Relaxed structures: Pmc21 AlGaN2(100) [wurtzite (11-20)] on P-43m Cu3VS4(110)

3 cells of AlGaN2(100) on 2 of Cu3VS4(110), with [010] along [001]; the film is strained by −1.0% and −1.7% in the plane and +1.0% along its normal. The learned potential PET-MAD placed the film on the substrate, for up to three pairs of terminations. DFT then relaxed up to 6 Å on each side of the interface, with the rest of the substrate held and the rest of the film rigid, and the same atoms of each slab alone.

The interface (36 Al, 36 Cu, 36 Ga, 72 N, 48 S and 12 V atoms), relaxed in r2SCAN+rVV10:
240
Lattice="5.3421 0 0 0 15.1098 0 0 0 56" pbc="T T F"
S 3.956 0.12 7.208
S 3.956 7.675 7.208
Cu 2.902 1.986 7.57
Cu 2.902 9.541 7.57
Cu 0 0.023 9.019
S 1.426 5.793 8.98
V 2.669 7.538 9.014
Cu 0 7.578 9.019
S 1.426 13.347 8.98
V 2.669 15.093 9.014
S 1.362 1.861 9.102
S 1.362 9.416 9.102
S 3.94 7.523 10.82
S 3.94 15.078 10.82
Cu 2.695 1.869 10.946
Cu 2.628 5.657 10.908
Cu 2.695 9.424 10.946
Cu 2.628 13.212 10.908
S 3.943 3.78 11.024
S 3.943 11.335 11.024
S 1.397 1.975 12.823
Cu 0 3.778 12.823
V 2.671 3.778 12.823
S 1.397 5.58 12.823
S 1.397 9.53 12.823
Cu 0 11.332 12.823
V 2.671 11.332 12.823
S 1.397 13.134 12.823
S 3.945 3.778 14.625
S 3.945 11.332 14.625
Cu 2.671 1.889 14.712
Cu 2.671 5.666 14.712
Cu 2.671 9.444 14.712
Cu 2.671 13.221 14.712
S 3.945 0 14.799
S 3.945 7.555 14.799
Cu 0 0 16.601
V 2.671 0 16.601
S 1.397 1.802 16.601
S 1.397 5.753 16.601
Cu 0 7.555 16.601
V 2.671 7.555 16.601
S 1.397 9.357 16.601
S 1.397 13.308 16.601
S 3.945 0 18.403
S 3.945 7.555 18.403
Cu 2.671 1.889 18.489
Cu 2.671 5.666 18.489
Cu 2.671 9.444 18.489
Cu 2.671 13.221 18.489
S 3.945 3.778 18.576
S 3.945 11.332 18.576
S 1.397 1.975 20.378
Cu 0 3.778 20.378
V 2.671 3.778 20.378
S 1.397 5.58 20.378
S 1.397 9.53 20.378
Cu 0 11.332 20.378
V 2.671 11.332 20.378
S 1.397 13.134 20.378
S 3.945 3.778 22.18
S 3.945 11.332 22.18
Cu 2.671 1.889 22.267
Cu 2.671 5.666 22.267
Cu 2.671 9.444 22.267
Cu 2.671 13.221 22.267
S 3.945 0 22.354
S 3.945 7.555 22.354
V 2.669 0.019 24.148
Cu 0.009 7.483 24.143
S 1.339 9.31 24.079
S 1.357 13.356 24.117
Cu 0 0.057 24.152
S 1.439 1.852 24.17
V 2.677 7.555 24.158
S 1.47 5.718 24.262
Cu 2.901 2.028 25.927
S 3.962 7.671 25.945
S 3.939 15.092 25.946
Cu 2.478 9.401 26.014
S 4.266 3.907 26.069
S 3.66 11.338 26.07
Cu 2.51 13.297 26.069
Cu 2.854 5.725 26.161
Cu 0.517 3.922 27.777
S 1.097 9.488 27.819
V 2.299 11.271 27.806
S 1.794 2.072 27.873
Cu 5.006 11.239 27.852
S 1.056 13.117 27.852
V 3.149 3.733 27.965
S 2.146 5.676 28.44
S 4.552 3.36 29.513
S 3.498 11.163 29.635
Cu 2.26 13.007 29.682
Cu 4.086 5.533 29.841
N 0.031 6.11 31.244
N 1.935 8.559 31.349
N 0.148 1.005 31.413
N 1.851 3.564 31.414
Al 1.742 5.346 31.412
Al 1.979 10.365 31.413
N 1.97 13.713 31.422
Al 0.224 2.8 31.515
Al 0.298 7.892 31.537
N 0.345 11.144 31.459
Al 1.792 0.381 31.609
Al 0.339 12.903 31.626
Ga 2.784 2.948 32.933
Ga 4.545 5.422 32.91
N 2.699 6.003 32.91
Ga 2.815 7.947 32.909
Ga 4.705 10.465 32.93
Ga 4.612 0.402 32.967
N 2.789 0.993 33.013
N 4.624 3.492 32.984
N 4.659 8.515 32.961
N 2.862 11.016 32.966
Ga 2.874 12.946 32.971
N 4.68 13.566 33.009
Al 1.902 5.427 34.539
N 0.138 6.068 34.509
N 1.925 8.573 34.543
Al 1.975 10.451 34.546
N 1.938 13.621 34.547
Al 1.936 0.399 34.587
N 0.179 1.035 34.575
Al 0.145 2.918 34.566
N 1.9 3.556 34.569
Al 0.16 7.948 34.558
N 0.219 11.097 34.573
Al 0.186 12.969 34.594
Ga 4.624 0.393 36.148
Ga 2.81 2.911 36.135
N 4.651 3.488 36.148
Ga 4.613 5.43 36.13
N 2.763 5.997 36.124
Ga 2.813 7.94 36.131
N 4.661 8.511 36.138
Ga 4.64 10.456 36.138
N 2.797 11.027 36.142
Ga 2.826 12.969 36.143
N 4.664 13.557 36.147
N 2.784 0.963 36.154
Al 1.94 0.386 37.725
N 0.187 1.036 37.726
Al 0.156 2.915 37.725
N 1.919 3.542 37.724
Al 1.94 5.423 37.725
N 0.187 6.073 37.726
Al 0.156 7.952 37.725
N 1.919 8.578 37.724
Al 1.94 10.46 37.725
N 0.187 11.11 37.726
Al 0.156 12.988 37.725
N 1.919 13.615 37.724
Ga 4.623 0.397 39.313
N 2.777 0.956 39.312
Ga 2.813 2.904 39.312
N 4.655 3.488 39.312
Ga 4.623 5.433 39.313
N 2.777 5.993 39.312
Ga 2.813 7.941 39.312
N 4.655 8.525 39.312
Ga 4.623 10.47 39.313
N 2.777 11.029 39.312
Ga 2.813 12.977 39.312
N 4.655 13.562 39.312
Al 1.94 0.386 40.899
N 0.187 1.036 40.899
Al 0.156 2.915 40.899
N 1.919 3.542 40.898
Al 1.94 5.423 40.899
N 0.187 6.073 40.899
Al 0.156 7.952 40.899
N 1.919 8.578 40.898
Al 1.94 10.46 40.899
N 0.187 11.11 40.899
Al 0.156 12.988 40.899
N 1.919 13.615 40.898
Ga 4.623 0.397 42.486
N 2.777 0.956 42.486
Ga 2.813 2.904 42.486
N 4.655 3.488 42.486
Ga 4.623 5.433 42.486
N 2.777 5.993 42.486
Ga 2.813 7.941 42.486
N 4.655 8.525 42.486
Ga 4.623 10.47 42.486
N 2.777 11.029 42.486
Ga 2.813 12.977 42.486
N 4.655 13.562 42.486
Al 1.935 0.39 44.068
N 0.18 1.033 44.069
Al 0.157 2.912 44.066
N 1.912 3.548 44.066
Al 1.935 5.426 44.068
N 0.18 6.07 44.069
Al 0.157 7.948 44.066
N 1.912 8.585 44.066
Al 1.935 10.463 44.068
N 0.18 11.107 44.069
Al 0.157 12.985 44.066
N 1.912 13.621 44.066
Ga 4.612 0.389 45.633
Ga 2.82 2.907 45.633
Ga 4.612 5.425 45.633
Ga 2.82 7.944 45.633
Ga 4.612 10.462 45.633
Ga 2.82 12.98 45.633
N 2.766 0.959 45.658
N 4.668 3.478 45.658
N 2.766 5.996 45.658
N 4.668 8.515 45.658
N 2.766 11.032 45.658
N 4.668 13.551 45.658
N 0.175 1.038 47.242
N 1.916 3.556 47.242
N 0.175 6.074 47.242
N 1.916 8.592 47.242
N 0.175 11.111 47.242
N 1.916 13.629 47.242
Al 1.917 0.393 47.269
Al 0.175 2.911 47.269
Al 1.917 5.429 47.269
Al 0.175 7.948 47.269
Al 1.917 10.466 47.269
Al 0.175 12.984 47.269
Ga 4.454 0.27 48.627
Ga 2.978 2.789 48.629
Ga 4.454 5.307 48.627
Ga 2.978 7.825 48.629
Ga 4.454 10.343 48.627
Ga 2.978 12.862 48.629
N 2.76 0.983 48.81
N 4.672 3.501 48.811
N 2.76 6.02 48.81
N 4.672 8.538 48.811
N 2.76 11.056 48.81
N 4.672 13.575 48.811

The strained slab of Pmc21 AlGaN2(100) [wurtzite (11-20)] alone (36 Al, 36 Ga and 72 N atoms), relaxed in r2SCAN+rVV10:
144
Lattice="5.3421 0 0 0 15.1098 0 0 0 30.72" pbc="T T F"
N 0.167 1.051 6.629
N 1.944 3.569 6.628
N 0.167 6.087 6.629
N 1.944 8.606 6.628
N 0.167 11.124 6.629
N 1.944 13.642 6.628
Al 1.778 0.292 6.846
Al 0.333 2.81 6.846
Al 1.778 5.329 6.846
Al 0.333 7.847 6.846
Al 1.778 10.365 6.846
Al 0.333 12.883 6.846
Ga 4.617 0.4 8.191
N 2.784 0.972 8.245
Ga 2.837 2.917 8.19
N 4.669 3.491 8.245
Ga 4.617 5.436 8.191
N 2.784 6.009 8.245
Ga 2.837 7.954 8.19
N 4.669 8.527 8.245
Ga 4.617 10.473 8.191
N 2.784 11.045 8.245
Ga 2.837 12.991 8.19
N 4.669 13.564 8.245
Al 1.941 0.391 9.842
N 0.181 1.03 9.82
Al 0.171 2.91 9.842
N 1.931 3.548 9.819
Al 1.941 5.428 9.842
N 0.181 6.067 9.82
Al 0.171 7.947 9.842
N 1.931 8.584 9.819
Al 1.941 10.464 9.842
N 0.181 11.103 9.82
Al 0.171 12.983 9.842
N 1.931 13.621 9.819
Ga 4.632 0.391 11.408
N 2.788 0.961 11.416
Ga 2.822 2.905 11.406
N 4.665 3.483 11.414
Ga 4.632 5.428 11.408
N 2.788 5.998 11.416
Ga 2.822 7.942 11.406
N 4.665 8.52 11.414
Ga 4.632 10.464 11.408
N 2.788 11.034 11.416
Ga 2.822 12.978 11.406
N 4.665 13.556 11.414
Al 1.945 0.386 12.996
N 0.192 1.036 12.996
Al 0.161 2.915 12.996
N 1.924 3.541 12.995
Al 1.945 5.423 12.996
N 0.192 6.073 12.996
Al 0.161 7.951 12.996
N 1.924 8.578 12.995
Al 1.945 10.459 12.996
N 0.192 11.11 12.996
Al 0.161 12.988 12.996
N 1.924 13.615 12.995
Ga 4.628 0.397 14.583
N 2.782 0.956 14.583
Ga 2.819 2.904 14.583
N 4.66 3.488 14.583
Ga 4.628 5.433 14.583
N 2.782 5.993 14.583
Ga 2.819 7.941 14.583
N 4.66 8.525 14.583
Ga 4.628 10.47 14.583
N 2.782 11.029 14.583
Ga 2.819 12.977 14.583
N 4.66 13.561 14.583
Al 1.945 0.386 16.17
N 0.192 1.036 16.17
Al 0.161 2.915 16.169
N 1.924 3.541 16.169
Al 1.945 5.423 16.17
N 0.192 6.073 16.17
Al 0.161 7.951 16.169
N 1.924 8.578 16.169
Al 1.945 10.459 16.17
N 0.192 11.11 16.17
Al 0.161 12.988 16.169
N 1.924 13.615 16.169
Ga 4.628 0.397 17.757
N 2.782 0.956 17.757
Ga 2.819 2.904 17.756
N 4.66 3.488 17.756
Ga 4.628 5.433 17.757
N 2.782 5.993 17.757
Ga 2.819 7.941 17.756
N 4.66 8.525 17.756
Ga 4.628 10.47 17.757
N 2.782 11.029 17.757
Ga 2.819 12.977 17.756
N 4.66 13.561 17.756
Al 1.94 0.389 19.339
N 0.185 1.033 19.339
Al 0.162 2.911 19.337
N 1.917 3.548 19.337
Al 1.94 5.426 19.339
N 0.185 6.07 19.339
Al 0.162 7.948 19.337
N 1.917 8.585 19.337
Al 1.94 10.463 19.339
N 0.185 11.107 19.339
Al 0.162 12.985 19.337
N 1.917 13.621 19.337
Ga 4.617 0.389 20.904
N 2.771 0.959 20.929
Ga 2.825 2.907 20.904
N 4.673 3.478 20.929
Ga 4.617 5.425 20.904
N 2.771 5.995 20.929
Ga 2.825 7.943 20.904
N 4.673 8.515 20.929
Ga 4.617 10.462 20.904
N 2.771 11.032 20.929
Ga 2.825 12.98 20.904
N 4.673 13.551 20.929
Al 1.922 0.393 22.54
N 0.18 1.038 22.512
Al 0.18 2.911 22.54
N 1.921 3.555 22.513
Al 1.922 5.429 22.54
N 0.18 6.074 22.512
Al 0.18 7.948 22.54
N 1.921 8.592 22.513
Al 1.922 10.466 22.54
N 0.18 11.111 22.512
Al 0.18 12.984 22.54
N 1.921 13.629 22.513
Ga 4.459 0.27 23.897
Ga 2.983 2.789 23.9
Ga 4.459 5.307 23.897
Ga 2.983 7.825 23.9
Ga 4.459 10.343 23.897
Ga 2.983 12.862 23.9
N 2.765 0.983 24.081
N 4.677 3.501 24.081
N 2.765 6.02 24.081
N 4.677 8.538 24.081
N 2.765 11.056 24.081
N 4.677 13.575 24.081

The interface (36 Al, 36 Cu, 36 Ga, 72 N, 48 S and 12 V atoms), relaxed in r2SCAN+rVV10:
240
Lattice="5.3421 0 0 0 15.1098 0 0 0 56" pbc="T T F"
S 3.956 0.12 7.047
S 3.956 7.675 7.047
Cu 2.902 1.986 7.409
Cu 2.902 9.541 7.409
S 1.426 5.793 8.819
S 1.426 13.347 8.819
Cu 0 0.023 8.858
S 1.362 1.861 8.942
V 2.669 7.538 8.853
Cu 0 7.578 8.858
S 1.362 9.416 8.942
V 2.669 15.093 8.853
Cu 2.628 5.657 10.747
S 3.94 7.523 10.659
Cu 2.628 13.212 10.747
S 3.94 15.078 10.659
Cu 2.695 1.869 10.785
Cu 2.695 9.424 10.785
S 3.943 3.78 10.863
S 3.943 11.335 10.863
S 1.397 1.975 12.662
Cu 0 3.778 12.662
V 2.671 3.778 12.662
S 1.397 5.58 12.662
S 1.397 9.53 12.662
Cu 0 11.332 12.662
V 2.671 11.332 12.662
S 1.397 13.134 12.662
S 3.945 3.778 14.464
S 3.945 11.332 14.464
S 3.945 0 14.638
Cu 2.671 1.889 14.551
Cu 2.671 5.666 14.551
S 3.945 7.555 14.638
Cu 2.671 9.444 14.551
Cu 2.671 13.221 14.551
Cu 0 0 16.44
V 2.671 0 16.44
S 1.397 1.802 16.44
S 1.397 5.753 16.44
Cu 0 7.555 16.44
V 2.671 7.555 16.44
S 1.397 9.357 16.44
S 1.397 13.308 16.44
S 3.945 0 18.242
S 3.945 7.555 18.242
Cu 2.671 1.889 18.328
Cu 2.671 5.666 18.328
Cu 2.671 9.444 18.328
Cu 2.671 13.221 18.328
S 3.945 3.778 18.415
S 3.945 11.332 18.415
S 1.397 1.975 20.217
Cu 0 3.778 20.217
V 2.671 3.778 20.217
S 1.397 5.58 20.217
S 1.397 9.53 20.217
Cu 0 11.332 20.217
V 2.671 11.332 20.217
S 1.397 13.134 20.217
S 3.945 3.778 22.019
S 3.945 11.332 22.019
Cu 2.671 1.889 22.106
Cu 2.671 5.666 22.106
Cu 2.671 9.444 22.106
Cu 2.671 13.221 22.106
S 3.945 0 22.193
S 3.945 7.555 22.193
S 1.405 1.802 23.97
Cu 0.004 7.554 24.003
V 2.68 7.587 24.015
S 1.378 9.364 23.984
S 1.374 13.306 23.977
Cu 0.002 15.106 23.975
V 2.665 15.094 23.975
S 1.444 5.763 24.058
Cu 2.854 1.953 25.702
S 4.201 3.806 25.794
S 3.945 7.658 25.816
S 3.952 15.075 25.762
Cu 2.855 5.669 25.898
Cu 2.515 13.31 25.947
Cu 2.501 9.463 25.973
S 3.719 11.391 26.061
Cu 0.356 3.72 27.543
S 1.726 1.931 27.641
V 3.032 3.65 27.652
S 1.18 9.642 27.841
V 2.385 11.428 27.82
Cu 5.095 11.41 27.831
S 1.139 13.273 27.806
S 1.778 5.468 27.926
S 4.385 3.437 29.366
S 3.597 11.485 29.638
Cu 2.322 13.331 29.707
Cu 2.567 4.642 29.875
N 2.12 14.208 31.447
Ga 0.202 3.448 31.536
N 0.062 6.684 31.522
Ga 2.062 10.938 31.523
N 0.217 1.591 31.56
N 1.936 4.217 31.602
N 2.037 9.088 31.552
N 0.34 11.67 31.624
Ga 1.908 0.939 31.656
Ga 1.794 6.101 31.716
Ga 0.304 8.5 31.68
Ga 0.379 13.478 31.7
Al 2.953 13.572 33.045
Al 4.689 1.022 33.067
N 2.94 1.671 33.071
Al 2.866 3.55 33.077
N 4.609 4.177 33.059
Al 4.616 6.056 33.067
N 2.884 6.704 33.139
Al 2.886 8.577 33.092
N 4.629 9.223 33.117
Al 4.735 11.082 33.088
N 2.988 11.717 33.07
N 4.681 14.257 33.078
N 2.081 14.172 34.635
Ga 2.015 1.01 34.678
N 0.17 1.577 34.683
Ga 0.186 3.524 34.662
N 2.033 4.09 34.682
Ga 1.983 6.037 34.714
N 0.142 6.606 34.681
Ga 0.209 8.555 34.696
N 2.049 9.138 34.698
Ga 2.044 11.081 34.66
N 0.2 11.654 34.706
Ga 0.233 13.586 34.695
Al 4.675 1.01 36.262
N 2.917 1.646 36.257
Al 2.883 3.525 36.262
N 4.64 4.161 36.257
Al 4.661 6.04 36.266
N 2.909 6.688 36.271
Al 2.889 8.568 36.268
N 4.645 9.201 36.27
Al 4.679 11.077 36.266
N 2.926 11.729 36.261
Al 2.899 13.602 36.253
N 4.657 14.244 36.256
Ga 2.016 1.01 37.848
N 0.17 1.569 37.848
Ga 0.207 3.517 37.847
N 2.048 4.101 37.847
Ga 2.016 6.046 37.848
N 0.17 6.606 37.848
Ga 0.207 8.554 37.847
N 2.048 9.138 37.847
Ga 2.016 11.083 37.848
N 0.17 11.643 37.848
Ga 0.207 13.591 37.847
N 2.048 14.175 37.847
Al 4.676 0.999 39.434
N 2.922 1.649 39.435
Al 2.892 3.528 39.434
N 4.654 4.155 39.434
Al 4.676 6.036 39.434
N 2.922 6.686 39.435
Al 2.892 8.565 39.434
N 4.654 9.191 39.434
Al 4.676 11.073 39.434
N 2.922 11.723 39.435
Al 2.892 13.601 39.434
N 4.654 14.228 39.434
Ga 2.016 1.01 41.022
N 0.17 1.569 41.022
Ga 0.207 3.517 41.021
N 2.048 4.101 41.021
Ga 2.016 6.046 41.022
N 0.17 6.606 41.022
Ga 0.207 8.554 41.021
N 2.048 9.138 41.021
Ga 2.016 11.083 41.022
N 0.17 11.643 41.022
Ga 0.207 13.591 41.021
N 2.048 14.175 41.021
Al 4.676 0.999 42.608
N 2.922 1.649 42.608
Al 2.892 3.528 42.608
N 4.654 4.155 42.607
Al 4.676 6.036 42.608
N 2.922 6.686 42.608
Al 2.892 8.565 42.608
N 4.654 9.191 42.607
Al 4.676 11.073 42.608
N 2.922 11.723 42.608
Al 2.892 13.601 42.608
N 4.654 14.228 42.607
Ga 2.017 1.007 44.192
N 0.175 1.576 44.188
Ga 0.212 3.521 44.193
N 2.054 4.098 44.189
Ga 2.017 6.044 44.192
N 0.175 6.613 44.188
Ga 0.212 8.558 44.193
N 2.054 9.135 44.189
Ga 2.017 11.08 44.192
N 0.175 11.649 44.188
Ga 0.212 13.595 44.193
N 2.054 14.171 44.189
Al 4.671 1.001 45.756
N 2.911 1.639 45.782
Al 2.901 3.52 45.756
N 4.66 4.157 45.782
Al 4.671 6.038 45.756
N 2.911 6.676 45.782
Al 2.901 8.557 45.756
N 4.66 9.193 45.782
Al 4.671 11.074 45.756
N 2.911 11.713 45.782
Al 2.901 13.594 45.756
N 4.66 14.23 45.782
Ga 2.005 1.011 47.408
N 0.176 1.585 47.355
Ga 0.223 3.529 47.41
N 2.051 4.105 47.354
Ga 2.005 6.048 47.408
N 0.176 6.622 47.355
Ga 0.223 8.566 47.41
N 2.051 9.141 47.354
Ga 2.005 11.085 47.408
N 0.176 11.658 47.355
Ga 0.223 13.602 47.41
N 2.051 14.178 47.354
Al 4.507 0.907 48.744
Al 3.062 3.427 48.742
Al 4.507 5.944 48.744
Al 3.062 8.463 48.742
Al 4.507 10.98 48.744
Al 3.062 13.5 48.742
N 2.901 1.669 48.963
N 4.669 4.186 48.965
N 2.901 6.705 48.963
N 4.669 9.223 48.965
N 2.901 11.742 48.963
N 4.669 14.259 48.965

The strained slab of Pmc21 AlGaN2(100) [wurtzite (11-20)] alone (36 Al, 36 Ga and 72 N atoms), relaxed in r2SCAN+rVV10:
144
Lattice="5.3421 0 0 0 15.1098 0 0 0 30.72" pbc="T T F"
N 0.165 1.612 6.637
N 2.06 4.13 6.637
N 0.165 6.649 6.637
N 2.06 9.167 6.637
N 0.165 11.685 6.637
N 2.06 14.203 6.637
Ga 1.863 0.904 6.804
Ga 0.362 3.423 6.803
Ga 1.863 5.941 6.804
Ga 0.362 8.459 6.803
Ga 1.863 10.978 6.804
Ga 0.362 13.496 6.803
Al 4.659 1.023 8.175
N 2.917 1.669 8.205
Al 2.907 3.541 8.175
N 4.65 4.187 8.205
Al 4.66 6.059 8.175
N 2.917 6.705 8.205
Al 2.907 8.578 8.175
N 4.649 9.223 8.205
Al 4.659 11.096 8.175
N 2.917 11.742 8.205
Al 2.907 13.614 8.175
N 4.649 14.26 8.205
Ga 2.01 1.013 9.806
N 0.164 1.585 9.794
Ga 0.215 3.53 9.806
N 2.061 4.104 9.794
Ga 2.01 6.049 9.806
N 0.164 6.621 9.794
Ga 0.214 8.567 9.806
N 2.061 9.141 9.794
Ga 2.01 11.086 9.806
N 0.164 11.658 9.794
Ga 0.214 13.603 9.806
N 2.061 14.177 9.794
Al 4.673 1.017 11.377
N 2.918 1.661 11.381
Al 2.894 3.539 11.378
N 4.65 4.177 11.381
Al 4.673 6.054 11.377
N 2.918 6.698 11.381
Al 2.894 8.576 11.378
N 4.65 9.213 11.381
Al 4.673 11.09 11.377
N 2.918 11.735 11.381
Al 2.894 13.612 11.378
N 4.65 14.25 11.381
Ga 2.018 1.022 12.964
N 0.172 1.581 12.964
Ga 0.209 3.53 12.963
N 2.05 4.114 12.963
Ga 2.018 6.059 12.964
N 0.172 6.618 12.964
Ga 0.209 8.566 12.963
N 2.05 9.15 12.963
Ga 2.018 11.095 12.964
N 0.172 11.655 12.964
Ga 0.209 13.603 12.963
N 2.05 14.187 12.963
N 4.656 4.167 14.55
N 4.656 9.203 14.55
N 4.656 14.24 14.55
Al 4.678 1.012 14.551
N 2.925 1.662 14.551
Al 2.894 3.54 14.55
Al 4.678 6.048 14.551
N 2.925 6.698 14.551
Al 2.894 8.577 14.55
Al 4.678 11.085 14.551
N 2.925 11.735 14.551
Al 2.894 13.613 14.55
Ga 2.018 1.022 16.138
N 0.172 1.581 16.138
Ga 0.209 3.53 16.137
N 2.05 4.114 16.137
Ga 2.018 6.059 16.138
N 0.172 6.618 16.138
Ga 0.209 8.566 16.137
N 2.05 9.15 16.137
Ga 2.018 11.095 16.138
N 0.172 11.655 16.138
Ga 0.209 13.603 16.137
N 2.05 14.187 16.137
Al 4.678 1.012 17.725
N 2.925 1.662 17.725
Al 2.894 3.54 17.724
N 4.656 4.167 17.724
Al 4.678 6.048 17.725
N 2.925 6.698 17.725
Al 2.894 8.577 17.724
N 4.656 9.203 17.724
Al 4.678 11.085 17.725
N 2.925 11.735 17.725
Al 2.894 13.613 17.724
N 4.656 14.24 17.724
Ga 2.019 1.019 19.308
N 0.177 1.588 19.304
Ga 0.215 3.534 19.31
N 2.056 4.111 19.305
Ga 2.019 6.056 19.308
N 0.177 6.625 19.304
Ga 0.215 8.57 19.31
N 2.056 9.147 19.305
Ga 2.019 11.092 19.308
N 0.177 11.661 19.304
Ga 0.215 13.607 19.31
N 2.056 14.184 19.305
Al 4.673 1.013 20.873
N 2.913 1.652 20.898
Al 2.903 3.533 20.873
N 4.662 4.169 20.899
Al 4.673 6.05 20.873
N 2.913 6.688 20.898
Al 2.903 8.569 20.873
N 4.662 9.205 20.899
Al 4.673 11.087 20.873
N 2.913 11.725 20.898
Al 2.903 13.606 20.873
N 4.662 14.242 20.899
Ga 2.007 1.024 22.524
N 0.178 1.597 22.471
Ga 0.225 3.541 22.526
N 2.053 4.117 22.47
Ga 2.007 6.06 22.524
N 0.178 6.634 22.471
Ga 0.225 8.578 22.526
N 2.053 9.153 22.47
Ga 2.007 11.097 22.524
N 0.178 11.671 22.471
Ga 0.225 13.615 22.526
N 2.053 14.19 22.47
Al 4.51 0.919 23.86
Al 3.064 3.439 23.859
Al 4.51 5.956 23.86
Al 3.064 8.476 23.859
Al 4.51 10.992 23.86
Al 3.064 13.512 23.859
N 2.904 1.681 24.079
N 4.671 4.198 24.081
N 2.904 6.718 24.079
N 4.671 9.235 24.081
N 2.904 11.754 24.079
N 4.671 14.272 24.081
